Relaxed structures from a DFT study of the aqueous cleavage of the Si-O bond of Si(OH)3-OSiH3 (a cluster model of SiO2) by HF2⁻; 2 further explicit waters

They can include metastable forms and fragments. Learned potentials proposed many of the starting structures.

The reactants' complex (2 F, 11 H, 6 O and 2 Si atoms, charge -1, singlet), relaxed in B3LYP-D4 in a continuum of water:
21
pbc="F F F"
O 1.387 0.714 0.273
Si -0.213 0.761 0.624
O -0.669 -0.504 1.548
O -1.13 0.893 -0.721
O -0.462 2.109 1.499
Si 0.191 3.488 2.11
F 2.398 -1.622 -0.533
F 0.685 -2.762 -1.56
O -1.192 -2.837 0.334
O -0.721 -0.83 -2.74
H -0.971 0.262 -1.475
H -0.891 -1.366 1.101
H 1.61 -2.168 -1.017
H -0.855 4.172 2.905
H 0.639 4.374 1.009
H 1.347 3.166 2.981
H -0.174 -1.566 -2.371
H -2.055 -2.833 -0.107
H -0.528 -2.875 -0.398
H -0.179 -0.438 -3.442
H 1.785 -0.139 -0.019

The products' complex (2 F, 11 H, 6 O and 2 Si atoms, charge -1, singlet), relaxed in B3LYP-D4 in a continuum of water:
21
pbc="F F F"
O -2.209 -0.833 0.175
Si -1.433 -0.83 1.595
O 0.082 -1.405 1.489
O -1.465 0.591 2.379
O 0.649 1.29 -1.104
Si 2.28 1.047 -0.985
F -2.282 -1.801 2.57
F -0.769 -0.636 -1.897
O 0.78 -2.466 -0.87
O -0.629 2.641 0.888
H -1.675 -0.752 -0.679
H 0.363 -1.881 0.658
H -1.165 1.392 1.864
H 2.621 0.15 0.148
H 2.894 2.376 -0.753
H 2.819 0.455 -2.236
H 0.071 0.529 -1.443
H 0.43 -3.353 -1.04
H 0.199 -1.846 -1.388
H -1.37 3.136 0.508
H -0.191 2.196 0.12

An intermediate (2 F, 11 H, 6 O and 2 Si atoms, charge -1, singlet), relaxed in B3LYP-D4 in a continuum of water:
21
pbc="F F F"
O 2.111 -1.258 -1.295
Si 0.696 -0.829 -0.508
O 1.331 0.804 -0.352
O 0.558 -0.98 1.172
O -0.649 -0.273 -1.333
Si -2.022 -0.988 -1.882
F 0.117 -2.483 -0.675
F 3.357 1.266 0.806
O -0.501 2.674 0.545
O -0.718 0.93 2.643
H 2.143 -2.196 -1.526
H 0.663 1.484 -0.103
H 0.223 -1.846 1.446
H -1.746 -1.967 -2.963
H -2.768 -1.665 -0.792
H -2.878 0.091 -2.436
H 2.461 1.052 0.299
H -0.673 2.129 1.353
H -1.333 2.655 0.047
H -0.217 0.222 2.164
H -0.154 1.179 3.39

An intermediate (2 F, 11 H, 6 O and 2 Si atoms, charge -1, singlet), relaxed in B3LYP-D4 in a continuum of water:
21
pbc="F F F"
O -1.751 0.817 -0.193
Si -0.897 0.373 1.148
O -0.786 -1.256 1.539
O 0.004 1.491 1.999
O 0.685 0.141 0.143
Si 2.158 0.893 0.435
F -2.262 0.589 2.149
F 0.67 -1.216 -1.794
O -0.72 0.823 -2.772
O -0.87 -3.1 -0.608
H -1.304 0.872 -1.067
H -1.489 -1.539 2.142
H -0.451 1.908 2.745
H 3.065 0.335 -0.597
H 2.683 0.552 1.773
H 2.069 2.357 0.251
H 0.67 -0.528 -0.755
H -0.102 1.543 -2.973
H -0.147 0.042 -2.582
H -0.906 -2.558 0.208
H -0.317 -2.537 -1.191
